Relaxed structures from a DFT study of one Mo atom on free-standing monolayer 1H-WS2 with two neighbouring empty S columns

They can include metastable forms and reference structures, such as a clean host or a free molecule. Learned potentials proposed many of the starting structures, and made any amorphous part.

A slab (MoS50W27), relaxed in r2SCAN+rVV10:
78
Lattice="14.2655 8.2362 0 -14.2655 8.2362 0 0 0 17" pbc="T T F"
S -2.301 15.092 6.784
S 0.749 4.184 6.877
S 2.398 6.888 6.943
S -2.402 9.602 6.946
S 0.805 9.61 6.945
S -3.976 12.334 6.935
S -0.763 12.346 6.902
S 2.205 1.301 6.959
S -5.543 4.104 6.993
S -2.324 4.074 6.978
S 3.95 4.082 6.968
S -3.997 6.848 6.975
S -10.492 6.898 7.016
S -7.213 6.869 6.996
S -0.811 6.887 6.952
S 5.586 6.869 6.975
S 8.792 6.888 6.985
S -8.82 9.611 7.008
S -5.602 9.596 6.98
S 3.988 9.629 6.963
S 7.192 9.62 6.991
S 10.482 9.617 7.008
S -7.14 12.347 6.979
S 2.322 12.4 6.958
S 5.515 12.376 6.995
W -0.546 15.565 8.283
W 0.71 2.4 8.479
W -3.95 5.017 8.534
W 5.543 5.031 8.533
W -0.781 5.059 8.512
W 2.375 5.053 8.492
W -5.593 7.769 8.542
W -2.4 7.784 8.52
W 0.795 7.789 8.506
W 3.983 7.794 8.521
W 7.186 7.783 8.54
W 10.445 7.776 8.519
W -7.183 10.52 8.548
W -3.981 10.52 8.518
W -0.795 10.51 8.5
W 2.375 10.531 8.517
W 5.565 10.533 8.541
W -2.351 13.249 8.457
W -5.52 13.27 8.522
W 0.702 13.307 8.499
W 3.882 13.291 8.544
W -2.194 2.267 8.593
W 3.836 2.279 8.55
W -7.156 5.035 8.55
W -12.151 7.792 8.567
W -8.826 7.782 8.558
W 8.798 10.511 8.551
Mo -0.44 0.847 9.982
S -2.084 15.114 10.03
S -5.534 4.109 10.098
S -2.328 4.089 10.1
S 0.796 4.149 10.069
S 3.924 4.122 10.078
S 7.136 4.127 10.092
S -10.489 6.885 10.094
S -7.201 6.87 10.107
S -3.979 6.856 10.091
S -0.797 6.889 10.075
S 2.385 6.875 10.069
S 5.572 6.871 10.087
S 8.817 6.872 10.078
S -8.818 9.615 10.103
S -5.576 9.609 10.092
S -2.386 9.614 10.076
S 0.794 9.609 10.069
S 3.967 9.621 10.089
S 7.185 9.613 10.1
S 10.471 9.579 10.117
S -3.928 12.363 10.067
S -0.785 12.36 10.066
S 2.295 12.39 10.08
S 5.509 12.369 10.098
S 2.058 1.274 10.216

A slab (MoS50W27), relaxed in r2SCAN+rVV10:
78
Lattice="14.2655 8.2362 0 -14.2655 8.2362 0 0 0 17" pbc="T T F"
S 11.927 6.953 6.784
S -5.533 4.148 6.945
S -10.261 6.813 6.877
S -7.093 6.889 6.942
S 8.7 6.882 6.935
S 7.122 9.611 6.946
S 10.318 9.659 6.902
S 0.736 3.958 7.016
S 3.921 4.049 7.008
S -2.358 4.067 6.958
S 7.13 4.135 6.979
S -0.783 6.845 6.995
S 2.35 6.812 6.996
S 5.517 6.843 6.98
S -3.925 6.895 6.963
S -12.029 9.515 6.959
S -8.748 9.636 6.968
S 0.79 9.64 6.993
S 3.939 9.607 6.975
S -5.517 9.659 6.975
S -2.331 9.675 6.991
S 5.566 12.347 6.952
S -3.897 12.426 6.984
S 2.373 12.444 6.979
S -0.688 12.526 7.008
W 13.215 8.236 8.284
W -2.382 2.21 8.499
W -3.95 5.047 8.517
W -0.806 4.973 8.544
W 5.527 5.012 8.547
W -7.115 5.05 8.506
W 8.738 5.077 8.522
W -11.825 7.671 8.48
W -8.694 7.786 8.492
W -5.517 7.808 8.521
W -2.354 7.809 8.541
W 3.939 7.765 8.542
W 7.127 7.785 8.518
W 10.306 7.832 8.457
W -7.13 10.541 8.533
W 5.548 10.522 8.52
W 8.712 10.549 8.5
W -3.925 10.588 8.539
W 2.377 10.564 8.534
W 3.998 13.287 8.512
W -2.302 13.413 8.519
W 0.68 2.073 8.567
W 2.334 4.958 8.558
W 0.79 7.778 8.55
W -10.366 10.439 8.55
W -0.756 10.621 8.551
W 0.872 13.461 8.594
S 12.054 7.13 10.029
Mo 0.521 15.692 9.984
S -2.381 4.049 10.08
S 0.726 3.966 10.094
S 3.925 4.049 10.103
S -5.539 4.139 10.07
S 7.149 4.136 10.092
S -0.792 6.843 10.098
S 2.356 6.822 10.107
S -10.266 6.871 10.069
S -7.111 6.884 10.069
S -3.942 6.881 10.089
S 5.541 6.859 10.092
S 8.749 6.909 10.067
S -8.727 9.594 10.078
S -5.522 9.646 10.087
S 0.799 9.646 10.098
S 3.955 9.619 10.091
S 7.141 9.619 10.076
S 10.32 9.633 10.066
S -2.341 9.672 10.1
S 2.384 12.433 10.1
S 5.575 12.358 10.076
S -3.9 12.456 10.078
S -0.728 12.535 10.117
S -12.125 9.402 10.216

A slab (MoS50W27, net moment 2 μB), relaxed in r2SCAN+rVV10:
78
Lattice="14.2655 8.2362 0 -14.2655 8.2362 0 0 0 17" pbc="T T F"
S 11.925 6.938 6.785
S -5.536 4.131 6.945
S -10.265 6.795 6.876
S -7.097 6.872 6.942
S 8.697 6.865 6.935
S 7.119 9.594 6.947
S 10.315 9.642 6.903
S 0.732 3.941 7.016
S 3.917 4.032 7.008
S -2.362 4.051 6.959
S 7.127 4.118 6.979
S -0.786 6.828 6.995
S 2.346 6.795 6.996
S 5.514 6.826 6.981
S -3.928 6.878 6.964
S -12.033 9.498 6.96
S -8.752 9.62 6.968
S -5.52 9.642 6.976
S 0.787 9.623 6.993
S 3.936 9.59 6.975
S -2.335 9.658 6.991
S 5.563 12.33 6.951
S -3.9 12.409 6.985
S 2.371 12.425 6.977
S -0.692 12.508 7.008
W 13.212 8.219 8.286
W -2.385 2.194 8.5
W -7.119 5.034 8.506
W -3.954 5.03 8.518
W -0.81 4.956 8.544
W 5.523 4.995 8.548
W 8.735 5.06 8.523
W -11.829 7.653 8.479
W 3.936 7.747 8.543
W -8.699 7.769 8.492
W -5.521 7.792 8.521
W -2.358 7.793 8.541
W 7.124 7.768 8.518
W 10.303 7.815 8.458
W -7.134 10.524 8.533
W 2.374 10.546 8.533
W 5.545 10.505 8.52
W 8.708 10.532 8.501
W -3.928 10.571 8.54
W 3.994 13.27 8.511
W -2.305 13.397 8.52
W 0.675 2.057 8.566
W 2.33 4.941 8.558
W 0.786 7.761 8.551
W -10.371 10.422 8.55
W -0.76 10.604 8.551
W 0.871 13.442 8.592
S 12.051 7.114 10.031
Mo 0.518 15.669 9.983
S 0.722 3.949 10.094
S -2.384 4.032 10.081
S 3.921 4.032 10.103
S -5.543 4.122 10.07
S -0.796 6.826 10.098
S 2.353 6.805 10.107
S 5.537 6.842 10.093
S -10.271 6.853 10.068
S -7.116 6.867 10.069
S -3.946 6.864 10.089
S 8.746 6.892 10.067
S -8.731 9.577 10.078
S -5.525 9.63 10.087
S 0.796 9.629 10.097
S 3.952 9.602 10.091
S 7.137 9.602 10.076
S 10.316 9.616 10.067
S -2.344 9.655 10.1
S 5.571 12.341 10.075
S -7.12 12.355 10.092
S -3.902 12.439 10.079
S 2.381 12.415 10.099
S -0.73 12.519 10.117
S -12.131 9.384 10.215

A slab (MoS50W27), relaxed in r2SCAN+rVV10:
78
Lattice="14.2655 8.2362 0 -14.2655 8.2362 0 0 0 17" pbc="T T F"
S -2.375 4.185 6.715
S -10.265 6.772 6.74
S -5.549 4.12 6.79
S 2.349 6.777 6.833
S 5.53 6.802 6.843
S -7.097 6.876 6.786
S -3.942 6.931 6.791
S -0.781 6.858 6.823
S 3.966 9.546 6.828
S -8.756 9.606 6.825
S 7.131 9.574 6.824
S 10.282 9.594 6.814
S -5.513 9.678 6.835
S 2.429 12.335 6.808
S 5.576 12.305 6.809
S 0.717 3.926 6.851
S 3.916 4.021 6.852
S 8.718 6.85 6.857
S -12.079 9.452 6.85
S 0.797 9.615 6.856
S -2.329 9.685 6.858
S -7.116 12.356 6.86
S -3.83 12.484 6.938
S -0.707 12.507 6.94
S 12.077 7.145 7.111
W -2.454 2.423 8.301
W -3.97 5.083 8.336
W -8.693 7.754 8.344
W 0.594 2.096 8.417
W 2.32 4.928 8.394
W -7.112 5.037 8.354
W -0.815 4.987 8.364
W 5.515 4.973 8.408
W 8.73 5.054 8.446
W -11.79 7.598 8.367
W 0.795 7.749 8.394
W 3.939 7.711 8.394
W -5.527 7.813 8.364
W -2.36 7.806 8.381
W 7.112 7.751 8.409
W -10.393 10.414 8.39
W -7.144 10.517 8.395
W 2.416 10.483 8.4
W 5.557 10.478 8.386
W 8.706 10.535 8.371
W -3.92 10.579 8.421
W -0.744 10.573 8.44
W 4.01 13.23 8.377
W 10.2 7.774 8.492
W 0.988 13.228 8.483
W -2.252 13.4 8.555
W 12.855 8.544 8.875
Mo 0.343 15.376 9.455
S 0.699 3.945 9.936
S 3.899 4.01 9.949
S -5.535 4.146 9.913
S -2.412 4.148 9.927
S -10.25 6.823 9.95
S -0.794 6.832 9.934
S -7.108 6.87 9.917
S -3.956 6.893 9.927
S -8.757 9.564 9.929
S -5.536 9.628 9.948
S 5.6 12.326 9.931
S 2.347 6.775 9.953
S 5.511 6.808 9.961
S 8.63 6.852 10.031
S -12.135 9.377 9.993
S 3.981 9.543 9.956
S -2.344 9.63 9.971
S 0.823 9.58 9.965
S 7.142 9.601 9.956
S 10.351 9.68 9.979
S -7.151 12.324 9.972
S 2.488 12.304 10.017
S -3.914 12.392 10.008
S -0.661 12.419 10.065
S 11.739 6.926 10.284

A slab (MoS50W27), relaxed in r2SCAN+rVV10:
78
Lattice="14.2655 8.2362 0 -14.2655 8.2362 0 0 0 17" pbc="T T F"
S -5.554 4.1 6.945
S -2.349 4.171 6.87
S -10.391 6.817 6.941
S -7.17 6.858 6.944
S -3.976 6.89 6.927
S -5.562 9.626 6.945
S -2.358 9.627 6.932
S 0.814 9.577 6.944
S -3.902 12.385 6.947
S -0.681 12.402 6.923
S 2.382 12.357 6.921
S -2.185 15.188 6.939
S 0.71 3.974 7
S 3.908 4.026 6.988
S -0.784 6.85 6.952
S 2.374 6.79 6.97
S 5.568 6.821 6.979
S 8.801 6.879 6.989
S -12.127 9.402 7.025
S -8.794 9.584 6.971
S 3.98 9.563 6.958
S 7.168 9.579 6.97
S 10.374 9.607 6.96
S -7.126 12.349 6.97
S 5.549 12.316 6.953
Mo -0.397 15.807 8.401
W -2.382 2.404 8.495
W -7.141 5.023 8.506
W -0.824 5.018 8.522
W 2.33 4.953 8.536
W 5.53 4.983 8.532
W -3.968 5.057 8.479
W -12.005 7.547 8.521
W 3.967 7.732 8.527
W -8.768 7.751 8.516
W -5.566 7.785 8.497
W -2.379 7.792 8.496
W 0.798 7.751 8.515
W 7.174 7.755 8.537
W 10.416 7.81 8.546
W -10.409 10.424 8.541
W -7.159 10.509 8.514
W -3.941 10.539 8.498
W -0.755 10.53 8.495
W 2.388 10.498 8.506
W 5.564 10.489 8.523
W 8.749 10.52 8.527
W 3.949 13.235 8.512
W -5.498 13.273 8.521
W -2.255 13.304 8.476
W 0.89 13.341 8.479
W 0.606 2.175 8.636
W -1.148 0.919 10.025
S -3.873 12.381 10.05
S -0.691 12.406 10.041
S 0.719 4.032 10.126
S 3.917 4.035 10.083
S -5.544 4.131 10.06
S -2.409 4.151 10.084
S -10.377 6.811 10.092
S 2.367 6.808 10.084
S 5.562 6.822 10.086
S -7.154 6.858 10.065
S -3.975 6.882 10.053
S -0.806 6.868 10.072
S 8.799 6.861 10.086
S -12.063 9.416 10.128
S -8.77 9.577 10.073
S -5.547 9.617 10.058
S -2.356 9.628 10.057
S 0.803 9.591 10.066
S 3.967 9.576 10.079
S 7.163 9.591 10.092
S 10.398 9.622 10.13
S -7.115 12.338 10.075
S 5.552 12.328 10.074
S 2.356 12.362 10.071
S -2.123 15.145 10.069

A slab (MoS50W27, net moment 2 μB), relaxed in r2SCAN+rVV10:
78
Lattice="14.2655 8.2362 0 -14.2655 8.2362 0 0 0 17" pbc="T T F"
S -12.166 9.391 6.762
S -2.397 4.047 6.915
S 0.707 3.959 6.905
S 3.905 4.048 6.889
S -5.56 4.132 6.924
S 7.129 4.132 6.899
S -0.812 6.837 6.896
S 2.336 6.817 6.886
S -10.29 6.874 6.926
S -7.135 6.879 6.924
S -3.964 6.874 6.904
S 5.522 6.857 6.899
S 8.734 6.905 6.932
S -8.752 9.59 6.915
S -5.545 9.639 6.904
S 0.779 9.638 6.897
S 3.935 9.615 6.902
S 7.125 9.616 6.917
S 10.313 9.626 6.94
S -2.364 9.661 6.893
S -3.921 12.449 6.919
S 2.359 12.425 6.888
S 5.55 12.356 6.918
S -0.761 12.509 6.878
S 12.049 7.13 7.008
W 0.45 15.689 7.105
W 0.659 2.077 8.436
W 2.316 4.956 8.437
W 5.508 5.01 8.443
W 0.77 7.772 8.444
W 3.919 7.761 8.449
W -10.388 10.442 8.444
W -0.78 10.606 8.446
W 0.835 13.437 8.395
W -2.387 2.216 8.502
W -7.137 5.046 8.486
W -3.972 5.041 8.475
W -0.825 4.971 8.451
W 8.715 5.069 8.472
W -11.83 7.706 8.522
W -8.715 7.782 8.503
W -5.539 7.802 8.471
W -2.376 7.801 8.453
W 7.106 7.782 8.475
W -7.152 10.536 8.458
W 5.529 10.518 8.471
W 8.695 10.544 8.495
W -3.949 10.576 8.452
W 2.356 10.559 8.46
W 3.968 13.285 8.48
W -2.323 13.396 8.485
W 10.284 7.821 8.553
Mo 13.17 8.246 8.803
S 2.22 1.296 10.043
S 0.718 3.959 9.98
S 3.905 4.05 9.986
S -5.555 4.143 10.048
S -2.379 4.065 10.038
S 7.107 4.129 10.014
S -0.803 6.841 10.001
S 2.332 6.809 9.998
S 5.496 6.84 10.012
S -3.947 6.888 10.03
S -8.769 9.634 10.024
S 0.772 9.632 10.002
S 3.921 9.603 10.017
S 7.102 9.608 10.047
S -5.542 9.651 10.017
S -2.357 9.663 10.004
S 5.541 12.344 10.038
S -3.927 12.408 10.01
S 2.352 12.437 10.017
S -0.715 12.505 9.993
S -10.279 6.806 10.12
S -7.114 6.883 10.05
S 8.669 6.873 10.063
S 10.303 9.656 10.098
S 11.856 6.908 10.238

A slab (MoS50W27), relaxed in r2SCAN+rVV10:
78
Lattice="14.2655 8.2362 0 -14.2655 8.2362 0 0 0 17" pbc="T T F"
S 1.795 1.037 6.909
S -5.532 4.124 6.932
S -2.354 4.121 6.909
S 0.703 4.101 6.883
S 7.12 4.113 6.941
S -10.362 6.796 6.881
S 2.367 6.827 6.94
S 5.555 6.826 6.938
S -7.17 6.875 6.939
S -3.973 6.892 6.934
S -0.809 6.906 6.929
S 8.797 6.892 6.943
S 12.012 6.937 6.855
S -5.578 9.636 6.938
S 0.803 9.621 6.933
S 3.98 9.587 6.934
S 7.186 9.592 6.929
S -2.366 9.666 6.929
S 10.444 9.657 6.945
S 5.576 12.32 6.928
S -3.9 12.411 6.943
S 2.39 12.375 6.909
S -0.682 12.455 6.945
S 3.871 4.001 6.964
S -8.866 9.59 6.964
W 13.996 8.081 7.498
W 3.756 2.17 8.509
W -2.183 2.378 8.479
W 0.501 2.418 8.512
W -7.128 5.03 8.493
W -3.953 5.05 8.491
W 2.312 4.977 8.5
W 5.506 4.986 8.492
W -0.819 5.069 8.495
W 8.75 5.053 8.489
W -11.92 7.463 8.511
W -8.8 7.752 8.499
W -5.571 7.798 8.492
W -2.387 7.828 8.491
W 0.791 7.786 8.494
W 3.966 7.751 8.493
W 7.172 7.764 8.489
W 10.425 7.837 8.491
W -7.196 10.514 8.492
W 2.395 10.526 8.491
W 5.585 10.494 8.491
W 8.778 10.532 8.488
W -3.957 10.568 8.489
W -0.757 10.575 8.488
W 3.98 13.231 8.494
W -2.267 13.35 8.491
W 0.968 13.396 8.479
Mo 14.052 8.113 9.654
S 3.882 4.01 10.035
S -5.53 4.12 10.049
S 7.124 4.114 10.04
S 5.559 6.828 10.043
S 8.797 6.894 10.033
S -8.853 9.595 10.034
S -5.575 9.639 10.043
S 0.802 9.626 10.049
S 3.98 9.589 10.05
S 10.457 9.661 10.025
S -3.898 12.411 10.033
S -0.671 12.464 10.025
S 1.921 1.109 10.069
S -2.356 4.112 10.07
S 0.7 4.114 10.126
S -10.353 6.787 10.125
S 2.368 6.834 10.051
S -7.164 6.872 10.05
S -3.973 6.891 10.05
S -0.811 6.91 10.058
S 11.999 6.93 10.145
S 7.19 9.591 10.05
S -2.366 9.67 10.05
S 5.577 12.317 10.057
S 2.382 12.378 10.07

A slab (MoS50W27, net moment 2 μB), relaxed in r2SCAN+rVV10:
78
Lattice="14.2655 8.2362 0 -14.2655 8.2362 0 0 0 17" pbc="T T F"
S 1.003 0.655 6.767
S 11.964 7.042 6.905
S -0.706 12.49 6.901
S 0.759 4.033 7.037
S -2.371 4.115 7.032
S -5.548 4.168 7.044
S -10.416 6.893 7.019
S -3.977 6.908 7.031
S -0.789 6.88 7.031
S 8.769 6.934 7.047
S 0.834 9.607 7.039
S 7.159 9.627 7.049
S -5.555 9.664 7.037
S -2.348 9.664 7.011
S 10.368 9.698 7.036
S 2.434 12.308 7.026
S -3.914 12.441 7.007
S 5.572 12.36 7.041
W 0.104 14.928 6.975
S 3.917 4.045 7.097
S 7.143 4.15 7.055
S 2.384 6.819 7.069
S -7.189 6.922 7.058
S 5.563 6.855 7.064
S -8.818 9.633 7.089
S 3.99 9.584 7.059
W -12.093 7.501 8.529
Mo 13.365 8.316 8.501
W -2.268 13.395 8.509
W -2.322 2.34 8.61
W 0.526 2.266 8.593
W -0.806 5.036 8.591
W 2.349 4.974 8.631
W 5.542 5.026 8.62
W -7.137 5.072 8.606
W -3.963 5.081 8.604
W 8.771 5.094 8.589
W -8.809 7.811 8.624
W -5.562 7.83 8.596
W -2.376 7.825 8.579
W 0.795 7.78 8.603
W 3.976 7.758 8.623
W 7.166 7.8 8.614
W 10.391 7.879 8.595
W 2.412 10.502 8.626
W 5.571 10.528 8.614
W -7.147 10.55 8.607
W -3.925 10.601 8.569
W -0.741 10.585 8.559
W 8.738 10.572 8.605
W 0.952 13.226 8.606
W 3.972 13.268 8.594
W 3.902 2.264 8.694
S -12.145 9.45 9.989
S -0.808 6.886 10.149
S 12.126 7.057 10.108
S -5.52 9.674 10.145
S -2.336 9.683 10.122
S -3.85 12.464 10.105
S -0.721 12.468 10.114
S 0.703 4.049 10.19
S -2.362 4.141 10.182
S 3.946 4.085 10.211
S -5.544 4.169 10.164
S 7.174 4.151 10.158
S -10.458 6.844 10.166
S 2.363 6.836 10.173
S -7.173 6.915 10.16
S -3.965 6.923 10.154
S 5.576 6.858 10.18
S 8.803 6.921 10.158
S -8.756 9.63 10.203
S 0.782 9.628 10.156
S 3.994 9.591 10.186
S 7.167 9.63 10.177
S 10.379 9.689 10.172
S 2.478 12.356 10.234
S 5.566 12.375 10.166

A slab (MoS50W27, net moment 2 μB), relaxed in r2SCAN+rVV10:
78
Lattice="14.2655 8.2362 0 -14.2655 8.2362 0 0 0 17" pbc="T T F"
S 2.129 1.331 6.873
S -5.56 4.141 6.935
S -2.383 4.101 6.929
S 0.71 4.087 6.907
S 3.909 4.097 6.927
S 7.126 4.148 6.927
S -10.42 6.849 6.874
S -7.189 6.887 6.917
S -3.991 6.888 6.921
S -0.814 6.886 6.926
S 2.362 6.854 6.936
S 5.554 6.867 6.943
S 12.05 7.062 6.932
S -8.813 9.617 6.917
S -5.579 9.646 6.914
S -2.38 9.648 6.909
S 0.805 9.61 6.941
S 3.971 9.595 6.948
S 7.159 9.624 6.945
S 2.387 12.317 6.917
S 5.542 12.347 6.929
S -3.928 12.429 6.914
S -0.736 12.432 6.869
S 8.784 6.934 6.951
S 10.398 9.677 6.959
W 0.214 15.021 6.974
W -12.086 7.688 8.362
W -2.266 2.341 8.521
W 0.536 2.309 8.478
W 3.825 2.255 8.461
W -0.83 5.044 8.488
W 2.329 5.01 8.485
W 5.521 5.025 8.487
W -7.156 5.058 8.486
W -3.981 5.06 8.494
W 8.745 5.08 8.481
W -8.815 7.783 8.464
W -5.588 7.81 8.473
W -2.402 7.815 8.478
W 0.778 7.782 8.495
W 3.958 7.766 8.505
W 7.156 7.796 8.503
W 10.393 7.872 8.525
W -7.186 10.539 8.47
W 2.393 10.514 8.522
W 5.557 10.523 8.505
W -3.964 10.575 8.463
W -0.782 10.557 8.473
W 8.741 10.559 8.506
W 0.887 13.212 8.505
W 3.93 13.256 8.479
W -2.297 13.353 8.454
Mo 13.489 8.229 8.597
S 2.081 1.28 9.976
S 3.903 4.072 10.031
S 7.13 4.132 10.031
S -10.475 6.873 9.997
S -7.202 6.903 10.03
S -3.996 6.906 10.042
S -0.826 6.888 10.048
S -8.825 9.612 10.014
S -5.576 9.651 10.022
S -2.388 9.658 10.03
S -3.91 12.422 10.012
S -0.761 12.42 10.039
S 5.537 12.375 10.049
S -2.374 4.125 10.078
S 0.708 4.071 10.058
S -5.567 4.158 10.057
S 2.353 6.84 10.057
S 5.554 6.849 10.057
S 8.774 6.905 10.055
S 12.059 6.988 10.059
S 0.772 9.617 10.056
S 3.977 9.59 10.075
S 7.157 9.623 10.069
S 10.4 9.687 10.077
S 2.434 12.359 10.131

A slab (MoS50W27, net moment 4 μB), relaxed in r2SCAN+rVV10:
78
Lattice="14.2655 8.2362 0 -14.2655 8.2362 0 0 0 17" pbc="T T F"
S -13.191 8.808 6.782
Mo -1.303 0.892 6.915
S 10.431 9.642 6.908
S -2.195 15.094 6.88
S 0.751 4 7.028
S -5.543 4.171 7.032
S -2.393 4.201 7.014
S 5.58 6.845 7.035
S -10.402 6.898 7.039
S -0.782 6.892 7.037
S 8.803 6.878 6.998
S -2.357 9.636 7.042
S 0.827 9.596 7.04
S 3.981 9.59 7.029
S 7.178 9.623 7.008
S -3.883 12.38 7.038
S -0.694 12.379 7.023
S 2.368 12.382 7.027
S 5.55 12.366 7.031
S 3.926 4.032 7.091
S 2.389 6.794 7.057
S -7.177 6.908 7.066
S -3.979 6.914 7.051
S -8.809 9.621 7.096
S -5.554 9.643 7.059
S -7.11 12.363 7.052
W 10.459 7.827 8.492
W -0.384 15.686 8.459
W 0.425 2.248 8.551
W -2.329 2.455 8.586
W 2.351 4.947 8.626
W 5.556 5.024 8.606
W -7.141 5.05 8.6
W -3.973 5.085 8.615
W -0.798 5.052 8.591
W -12.04 7.591 8.602
W -8.789 7.8 8.631
W -5.565 7.815 8.618
W -2.371 7.809 8.608
W 0.814 7.767 8.603
W 3.988 7.755 8.594
W 7.207 7.789 8.565
W -7.147 10.538 8.618
W -0.751 10.532 8.598
W 2.406 10.519 8.6
W 5.576 10.518 8.578
W -3.934 10.56 8.607
W 8.78 10.555 8.553
W -5.475 13.302 8.582
W -2.251 13.316 8.581
W 0.843 13.313 8.598
W 3.946 13.276 8.591
W 3.909 2.262 8.696
S 2.115 1.257 10.007
S 5.609 6.871 10.142
S 8.867 6.925 10.095
S 7.205 9.621 10.12
S 10.433 9.63 10.097
S 5.548 12.347 10.147
S -3.873 12.422 10.149
S -2.073 15.251 10.079
S 0.685 4.005 10.171
S -5.545 4.115 10.151
S 3.957 4.091 10.205
S -2.341 4.205 10.218
S 7.178 4.156 10.154
S -10.409 6.837 10.195
S 2.391 6.816 10.158
S -7.167 6.88 10.171
S -3.97 6.91 10.178
S -0.777 6.881 10.162
S -8.756 9.627 10.211
S -2.351 9.642 10.169
S 0.827 9.603 10.158
S 3.999 9.594 10.151
S -5.542 9.652 10.175
S -0.7 12.398 10.162
S 2.388 12.378 10.175

A slab (MoS50W27, net moment 2 μB), relaxed in r2SCAN+rVV10:
78
Lattice="14.2655 8.2362 0 -14.2655 8.2362 0 0 0 17" pbc="T T F"
S 2.055 1.276 6.784
S -5.536 4.112 6.902
S -2.33 4.092 6.901
S 3.921 4.124 6.922
S 7.133 4.13 6.908
S 0.793 4.152 6.931
S -10.491 6.888 6.905
S -7.203 6.872 6.893
S -3.981 6.859 6.909
S -0.799 6.892 6.925
S 2.382 6.878 6.931
S 5.57 6.874 6.913
S 8.815 6.875 6.921
S -8.82 9.617 6.897
S -5.579 9.612 6.907
S -2.388 9.617 6.924
S 0.791 9.612 6.93
S 3.965 9.624 6.911
S 7.182 9.616 6.9
S 10.469 9.582 6.883
S -3.931 12.365 6.933
S -0.787 12.363 6.933
S 2.293 12.392 6.919
S 5.507 12.371 6.902
Mo -0.444 0.85 7.019
S -2.086 15.117 6.97
W -2.196 2.27 8.408
W 3.834 2.281 8.449
W -7.158 5.038 8.449
W -12.153 7.794 8.433
W -8.828 7.785 8.442
W 8.796 10.514 8.449
W 0.707 2.403 8.52
W -3.953 5.02 8.466
W 5.54 5.034 8.466
W -0.783 5.061 8.489
W 2.372 5.056 8.508
W -5.595 7.772 8.457
W -2.402 7.787 8.48
W 0.793 7.791 8.494
W 3.98 7.796 8.479
W 7.184 7.786 8.46
W 10.443 7.779 8.48
W -7.185 10.523 8.452
W -3.983 10.523 8.482
W -0.797 10.513 8.5
W 2.372 10.534 8.482
W 5.563 10.535 8.459
W -5.523 13.273 8.477
W -2.353 13.252 8.542
W 0.7 13.31 8.5
W 3.88 13.294 8.456
W -0.548 15.568 8.716
S 2.203 1.304 10.04
S -5.545 4.107 10.007
S -2.326 4.078 10.023
S 3.948 4.084 10.031
S 7.123 4.114 10.021
S -10.493 6.901 9.984
S -7.215 6.872 10.004
S -4 6.851 10.025
S -0.813 6.89 10.049
S 5.583 6.872 10.024
S 8.789 6.891 10.015
S -8.822 9.614 9.992
S -5.604 9.599 10.019
S 3.985 9.632 10.036
S 7.19 9.623 10.009
S 10.479 9.62 9.992
S 2.32 12.403 10.041
S 5.513 12.379 10.005
S 0.746 4.186 10.123
S 2.396 6.891 10.057
S -2.405 9.605 10.053
S 0.802 9.613 10.055
S -3.979 12.337 10.065
S -0.765 12.349 10.098
S -2.303 15.095 10.216

A slab (S50W27), relaxed in r2SCAN+rVV10:
77
Lattice="14.2655 8.2362 0 -14.2655 8.2362 0 0 0 17" pbc="T T F"
S 1.199 0.693 6.88
S 0.701 4.058 6.922
S -10.401 6.817 6.92
S 12.205 7.048 6.925
S 3.896 4.013 7.012
S -5.547 4.131 6.978
S -2.377 4.13 6.958
S 7.15 4.13 6.978
S 2.372 6.807 6.987
S 5.579 6.838 6.977
S -7.185 6.889 6.986
S -3.982 6.903 6.974
S -0.807 6.895 6.971
S 8.845 6.913 6.978
S -8.844 9.606 7.011
S 0.803 9.605 6.978
S 3.985 9.574 6.974
S 7.191 9.602 6.971
S -5.555 9.651 6.977
S -2.355 9.666 6.971
S 10.449 9.668 6.975
S 5.567 12.327 6.971
S -3.857 12.443 6.978
S 2.387 12.351 6.958
S -0.669 12.455 6.975
W 13.833 7.988 8.409
W 0.385 2.333 8.489
W -2.249 2.372 8.536
W -7.141 5.038 8.538
W 2.326 4.951 8.541
W 5.537 5.003 8.529
W -3.975 5.066 8.535
W -0.823 5.056 8.533
W 8.786 5.074 8.52
W -12.051 7.405 8.488
W 3.979 7.741 8.534
W -8.815 7.777 8.54
W -5.573 7.814 8.534
W -2.386 7.825 8.533
W 0.791 7.771 8.538
W 7.201 7.777 8.526
W 10.504 7.86 8.51
W -7.166 10.532 8.529
W 2.398 10.5 8.535
W 5.582 10.496 8.533
W 8.778 10.534 8.535
W -3.931 10.586 8.526
W -0.755 10.574 8.534
W 3.967 13.233 8.532
W 0.93 13.341 8.535
W -2.208 13.406 8.51
W 3.827 2.211 8.593
S 1.975 1.141 9.898
S 12.248 7.073 10.019
S 0.692 4.04 10.12
S 3.917 4.043 10.099
S -5.543 4.129 10.094
S -2.38 4.131 10.11
S 7.159 4.135 10.075
S -10.421 6.818 10.12
S 2.373 6.811 10.088
S 5.588 6.838 10.084
S -7.181 6.888 10.087
S -3.981 6.905 10.095
S -0.809 6.893 10.099
S 8.859 6.914 10.057
S -8.807 9.609 10.099
S 0.803 9.61 10.094
S 3.988 9.574 10.095
S 7.192 9.595 10.092
S 10.456 9.649 10.1
S -5.551 9.659 10.084
S -2.36 9.67 10.092
S 2.387 12.348 10.109
S 5.564 12.327 10.098
S -3.849 12.454 10.057
S -0.681 12.47 10.099
